Relaxed surfaces of IrCu (P63/mmc)

Miller indices refer to the conventional cell with roughly a = 5.3 Å, c = 8.6 Å. A slab's termination, or an adsorbate's site, needn't be the most stable one. Unless it was free, the lattice is the bulk crystal's, which may come from another functional.

A (10-10) slab (16 Cu and 16 Ir atoms, net moment 1.5 μB), relaxed in r2SCAN with the first 16 atoms held:
32
Lattice="5.2905 0 0 0 8.6447 0 0 0 22.7323" pbc="T T F"
Ir 0 2.161 6.048
Cu 2.645 2.161 6.063
Cu 1.317 4.342 6.686
Cu 3.974 4.342 6.686
Cu 1.317 8.625 6.686
Cu 3.974 8.625 6.686
Cu 0 6.484 7.376
Ir 2.645 6.484 7.404
Ir 1.283 2.161 8.237
Ir 4.007 2.161 8.237
Cu 0 0 8.964
Ir 2.645 0 8.964
Cu 0 4.322 8.964
Ir 2.645 4.322 8.964
Ir 1.301 6.484 9.741
Ir 3.989 6.484 9.741
Cu 0 2.161 10.552
Ir 2.645 2.161 10.561
Cu 1.34 0.018 11.226
Cu 3.951 0.018 11.226
Cu 1.34 4.304 11.226
Cu 3.951 4.304 11.226
Ir 0 6.484 11.984
Cu 2.645 6.484 11.986
Ir 1.341 2.161 12.865
Ir 3.95 2.161 12.865
Ir 0 4.325 13.413
Ir 0 8.642 13.413
Cu 2.645 0.019 13.623
Cu 2.645 4.304 13.623
Ir 1.33 6.484 14.223
Ir 3.961 6.484 14.223

A (10-10) slab (16 Cu and 16 Ir atoms, net moment 1.5 μB), relaxed in r2SCAN with the first 16 atoms held:
32
Lattice="5.2905 0 0 0 8.6447 0 0 0 22.7323" pbc="T T F"
Ir 1.33 6.484 5.995
Ir 3.96 6.484 5.995
Cu 2.645 0.026 6.598
Cu 2.645 4.296 6.598
Ir 0 0.001 6.799
Ir 0 4.321 6.799
Ir 1.344 2.161 7.389
Ir 3.947 2.161 7.389
Ir 0 6.484 8.238
Cu 2.645 6.484 8.213
Cu 1.323 0 8.977
Cu 3.968 0 8.977
Cu 1.323 4.322 8.977
Cu 3.968 4.322 8.977
Cu 0 2.161 9.741
Ir 2.645 2.161 9.716
Ir 1.332 6.484 10.504
Ir 3.958 6.484 10.504
Ir 2.645 4.331 11.247
Ir 2.645 8.636 11.247
Cu 0 4.37 11.267
Cu 0 8.597 11.267
Ir 1.279 2.161 11.981
Ir 4.012 2.161 11.981
Ir 2.645 6.484 12.848
Cu 0 6.484 12.873
Cu 1.319 4.336 13.538
Cu 3.971 4.336 13.538
Cu 1.319 8.631 13.538
Cu 3.971 8.631 13.538
Ir 0 2.161 14.173
Cu 2.645 2.161 14.156

A (10-10) slab with H2O added as an adsorbate (32 Cu, 2 H, 32 Ir and 1 O atoms, net moment 3.4 μB), relaxed in r2SCAN with the first 32 atoms held:
67
Lattice="5.2905 8.6447 0 -5.2905 8.6447 0 0 0 22.7323" pbc="T T F"
Ir -3.96 6.484 5.995
Ir -1.33 6.484 5.995
Ir 1.33 6.484 5.995
Ir 3.96 6.484 5.995
Cu -2.645 8.671 6.598
Cu 2.645 8.671 6.598
Cu -2.645 12.941 6.598
Cu 2.645 12.941 6.598
Ir 0 0.001 6.799
Ir 0 4.321 6.799
Ir 0 8.646 6.799
Ir 0 12.966 6.799
Ir -3.947 10.806 7.389
Ir -1.344 10.806 7.389
Ir 1.344 10.806 7.389
Ir 3.947 10.806 7.389
Cu -2.645 6.484 8.213
Ir 0 6.484 8.238
Cu 2.645 6.484 8.213
Ir 0 15.128 8.238
Cu -1.323 4.322 8.977
Cu 1.323 4.322 8.977
Cu -3.968 8.645 8.977
Cu -1.323 8.645 8.977
Cu 1.323 8.645 8.977
Cu 3.968 8.645 8.977
Cu -1.323 12.967 8.977
Cu 1.323 12.967 8.977
Cu 0 2.161 9.741
Ir -2.645 10.806 9.716
Cu 0 10.806 9.741
Ir 2.645 10.806 9.716
Ir -3.956 6.483 10.504
Ir -1.335 6.484 10.503
Ir 1.335 6.484 10.504
Ir 3.955 6.483 10.504
Ir -2.643 4.33 11.25
Ir 2.648 8.637 11.25
Ir 2.643 4.329 11.251
Cu 0 4.368 11.266
Ir -2.648 8.638 11.251
Cu 0 8.599 11.266
Cu 0 13.013 11.266
Cu 0 17.243 11.266
Ir -1.277 2.161 11.999
Ir 1.276 2.161 12.007
Ir -1.283 10.806 11.984
Ir 1.283 10.806 11.982
Ir -2.645 6.483 12.85
Ir 2.645 6.483 12.85
Cu 0 6.487 12.87
Cu 0 15.124 12.871
Cu -1.322 4.338 13.534
Cu 1.318 4.339 13.532
Cu -3.972 8.626 13.532
Cu -1.318 8.631 13.542
Cu 1.32 8.63 13.545
Cu 3.968 8.626 13.533
Cu -1.317 12.98 13.541
Cu 1.321 12.98 13.544
Ir -0.004 2.159 14.204
Cu -2.632 10.803 14.156
Ir 0.004 10.805 14.176
Cu 2.633 10.802 14.151
O -0.034 2.152 16.452
H -0.56 1.379 16.689
H -0.557 2.922 16.702

A (10-10) slab with H2O added as an adsorbate (32 Cu, 2 H, 32 Ir and 1 O atoms, net moment 3.9 μB), relaxed in r2SCAN with the first 32 atoms held:
67
Lattice="5.2905 8.6447 0 -5.2905 8.6447 0 0 0 22.7323" pbc="T T F"
Ir -3.96 6.484 5.995
Ir -1.33 6.484 5.995
Ir 1.33 6.484 5.995
Ir 3.96 6.484 5.995
Cu -2.645 8.671 6.598
Cu 2.645 8.671 6.598
Cu -2.645 12.941 6.598
Cu 2.645 12.941 6.598
Ir 0 0.001 6.799
Ir 0 4.321 6.799
Ir 0 8.646 6.799
Ir 0 12.966 6.799
Ir -3.947 10.806 7.389
Ir -1.344 10.806 7.389
Ir 1.344 10.806 7.389
Ir 3.947 10.806 7.389
Cu -2.645 6.484 8.213
Ir 0 6.484 8.238
Cu 2.645 6.484 8.213
Ir 0 15.128 8.238
Cu -1.323 4.322 8.977
Cu 1.323 4.322 8.977
Cu -3.968 8.645 8.977
Cu -1.323 8.645 8.977
Cu 1.323 8.645 8.977
Cu 3.968 8.645 8.977
Cu -1.323 12.967 8.977
Cu 1.323 12.967 8.977
Cu 0 2.161 9.741
Ir -2.645 10.806 9.716
Cu 0 10.806 9.741
Ir 2.645 10.806 9.716
Ir -3.956 6.484 10.503
Ir -1.335 6.484 10.502
Ir 1.335 6.483 10.502
Ir 3.956 6.483 10.502
Ir -2.645 4.334 11.246
Ir 2.645 8.633 11.244
Ir 2.645 4.329 11.253
Cu -0.002 4.362 11.257
Ir -2.645 8.637 11.252
Cu 0.001 8.604 11.262
Cu 0.002 13.006 11.256
Cu -0.001 17.249 11.262
Ir -1.287 2.162 11.976
Ir 1.292 2.159 12.01
Ir -1.292 10.804 12.009
Ir 1.286 10.807 11.977
Ir -2.645 6.486 12.848
Ir 2.645 6.485 12.848
Cu -0.002 6.487 12.862
Cu 0.002 15.132 12.861
Cu -1.326 4.343 13.543
Cu 1.294 4.351 13.515
Cu -3.982 8.628 13.529
Cu -1.308 8.629 13.529
Cu 1.327 8.625 13.541
Cu 3.964 8.625 13.541
Cu -1.295 12.995 13.514
Cu 1.326 12.989 13.542
Ir -0.029 2.157 14.16
Cu -2.645 10.833 14.229
Ir 0.029 10.803 14.161
Cu 2.645 10.807 14.16
O -2.651 11.222 16.287
H 1.853 3.13 16.401
H -1.897 11.814 16.416

A (10-10) slab with H2O added as an adsorbate (32 Cu, 2 H, 32 Ir and 1 O atoms, net moment 5.1 μB), relaxed in r2SCAN with the first 32 atoms held:
67
Lattice="5.2905 8.6447 0 -5.2905 8.6447 0 0 0 22.7323" pbc="T T F"
Ir 0 2.161 6.048
Ir 0 10.806 6.048
Cu -2.645 10.806 6.063
Cu 2.645 10.806 6.063
Cu -1.317 4.342 6.686
Cu 1.317 4.342 6.686
Cu -3.974 8.625 6.686
Cu -1.317 8.625 6.686
Cu 1.317 8.625 6.686
Cu 3.974 8.625 6.686
Cu -1.317 12.987 6.686
Cu 1.317 12.987 6.686
Ir -2.645 6.484 7.404
Cu 0 6.484 7.376
Ir 2.645 6.484 7.404
Cu 0 15.128 7.376
Ir -1.283 2.161 8.237
Ir 1.283 2.161 8.237
Ir -1.283 10.806 8.237
Ir 1.283 10.806 8.237
Cu 0 0 8.964
Ir -2.645 4.322 8.964
Cu 0 4.322 8.964
Ir 2.645 4.322 8.964
Ir -2.645 8.645 8.964
Cu 0 8.645 8.964
Ir 2.645 8.645 8.964
Cu 0 12.967 8.964
Ir -1.301 6.484 9.741
Ir 1.301 6.484 9.741
Ir -1.301 15.128 9.741
Ir 1.301 15.128 9.741
Cu 0.002 2.162 10.549
Cu 0.004 10.805 10.549
Ir -2.642 10.806 10.561
Ir 2.649 10.806 10.562
Cu -1.337 4.309 11.234
Cu 1.343 4.311 11.23
Cu -3.945 8.66 11.224
Cu -1.337 8.659 11.233
Cu 1.342 8.654 11.23
Cu 3.948 8.661 11.228
Cu -1.341 12.948 11.227
Cu 1.347 12.952 11.224
Cu -2.628 6.492 12.005
Ir -0.011 6.482 12.021
Cu 2.644 6.48 11.981
Ir 0 15.125 11.979
Ir -3.947 10.802 12.863
Ir -1.336 10.798 12.859
Ir 1.34 10.801 12.864
Ir 3.955 10.809 12.859
Ir 0.022 4.31 13.423
Ir -5.285 8.643 13.41
Ir 0.018 8.641 13.423
Ir 0.005 12.963 13.408
Cu -2.636 8.658 13.617
Cu 2.659 8.669 13.627
Cu -2.631 12.936 13.63
Cu 2.649 12.949 13.601
Ir 1.372 6.48 14.216
Ir -1.322 15.124 14.226
Ir 1.318 15.132 14.198
Ir -1.314 6.474 14.28
O -1.467 6.163 16.53
H -2.11 5.455 16.67
H -0.6 5.776 16.713

A (10-10) slab with NH3 added as an adsorbate (32 Cu, 3 H, 32 Ir and 1 N atoms, net moment 3.3 μB), relaxed in r2SCAN with the first 32 atoms held:
68
Lattice="5.2905 8.6447 0 -5.2905 8.6447 0 0 0 22.7323" pbc="T T F"
Ir -3.96 6.484 5.995
Ir -1.33 6.484 5.995
Ir 1.33 6.484 5.995
Ir 3.96 6.484 5.995
Cu -2.645 8.671 6.598
Cu 2.645 8.671 6.598
Cu -2.645 12.941 6.598
Cu 2.645 12.941 6.598
Ir 0 0.001 6.799
Ir 0 4.321 6.799
Ir 0 8.646 6.799
Ir 0 12.966 6.799
Ir -3.947 10.806 7.389
Ir -1.344 10.806 7.389
Ir 1.344 10.806 7.389
Ir 3.947 10.806 7.389
Cu -2.645 6.484 8.213
Ir 0 6.484 8.238
Cu 2.645 6.484 8.213
Ir 0 15.128 8.238
Cu -1.323 4.322 8.977
Cu 1.323 4.322 8.977
Cu -3.968 8.645 8.977
Cu -1.323 8.645 8.977
Cu 1.323 8.645 8.977
Cu 3.968 8.645 8.977
Cu -1.323 12.967 8.977
Cu 1.323 12.967 8.977
Cu 0 2.161 9.741
Ir -2.645 10.806 9.716
Cu 0 10.806 9.741
Ir 2.645 10.806 9.716
Ir -3.956 6.482 10.504
Ir -1.336 6.484 10.505
Ir 1.334 6.484 10.505
Ir 3.955 6.482 10.504
Ir -2.642 4.328 11.253
Ir 2.641 4.329 11.253
Cu -0.001 4.369 11.268
Ir -2.65 8.639 11.253
Cu -0.001 8.599 11.269
Ir 2.649 8.639 11.253
Cu -0.001 13.013 11.269
Cu 0 17.242 11.267
Ir -1.276 2.16 12
Ir 1.276 2.16 12.003
Ir -1.285 10.806 11.986
Ir 1.283 10.806 11.986
Ir -2.647 6.484 12.851
Cu -0.001 6.488 12.875
Ir 2.645 6.484 12.851
Cu -0.001 15.128 12.876
Cu -1.323 4.338 13.531
Cu 1.32 4.338 13.532
Cu -3.973 8.634 13.534
Cu -1.322 8.632 13.547
Cu 1.319 8.631 13.546
Cu 3.97 8.634 13.532
Cu -1.32 12.982 13.546
Cu 1.317 12.982 13.546
Ir -0.003 2.172 14.227
Cu -2.635 10.806 14.153
Ir -0.001 10.806 14.179
Cu 2.632 10.807 14.151
N -0.019 2.198 16.384
H 0.828 2.628 16.736
H -0.81 2.736 16.718
H -0.085 1.258 16.758

A (10-10) slab with NH3 added as an adsorbate (32 Cu, 3 H, 32 Ir and 1 N atoms, net moment 3 μB), relaxed in r2SCAN with the first 32 atoms held:
68
Lattice="5.2905 8.6447 0 -5.2905 8.6447 0 0 0 22.7323" pbc="T T F"
Ir 0 2.161 6.048
Ir 0 10.806 6.048
Cu -2.645 10.806 6.063
Cu 2.645 10.806 6.063
Cu -1.317 4.342 6.686
Cu 1.317 4.342 6.686
Cu -3.974 8.625 6.686
Cu -1.317 8.625 6.686
Cu 1.317 8.625 6.686
Cu 3.974 8.625 6.686
Cu -1.317 12.987 6.686
Cu 1.317 12.987 6.686
Ir -2.645 6.484 7.404
Cu 0 6.484 7.376
Ir 2.645 6.484 7.404
Cu 0 15.128 7.376
Ir -1.283 2.161 8.237
Ir 1.283 2.161 8.237
Ir -1.283 10.806 8.237
Ir 1.283 10.806 8.237
Cu 0 0 8.964
Ir -2.645 4.322 8.964
Cu 0 4.322 8.964
Ir 2.645 4.322 8.964
Ir -2.645 8.645 8.964
Cu 0 8.645 8.964
Ir 2.645 8.645 8.964
Cu 0 12.967 8.964
Ir -1.301 6.484 9.741
Ir 1.301 6.484 9.741
Ir -1.301 15.128 9.741
Ir 1.301 15.128 9.741
Cu 0.007 2.164 10.549
Cu 0.007 10.804 10.549
Ir -2.637 10.803 10.563
Ir 2.654 10.809 10.563
Cu -1.329 4.314 11.239
Cu 1.35 4.309 11.233
Cu -3.939 8.659 11.224
Cu -1.33 8.653 11.24
Cu 1.351 8.659 11.232
Cu 3.955 8.665 11.226
Cu -1.337 12.948 11.227
Cu 1.351 12.952 11.223
Cu -2.614 6.48 12.003
Ir 0.027 6.486 12.023
Cu 2.655 6.485 11.977
Ir 0.005 15.13 11.975
Ir -1.327 2.172 12.858
Ir -3.942 10.805 12.864
Ir -1.327 10.798 12.857
Ir 1.35 10.811 12.863
Ir 0.037 4.321 13.426
Ir -5.28 8.648 13.407
Ir 0.037 8.654 13.425
Ir 0.012 12.966 13.406
Cu -2.635 8.677 13.614
Cu 2.672 8.679 13.635
Cu -2.618 12.934 13.635
Cu 2.659 12.94 13.615
Ir -3.958 6.482 14.177
Ir 1.398 6.482 14.203
Ir -1.309 15.13 14.231
Ir -1.355 6.491 14.281
N -1.301 6.591 16.403
H -0.597 7.271 16.674
H -1.041 5.688 16.784
H -2.197 6.868 16.791
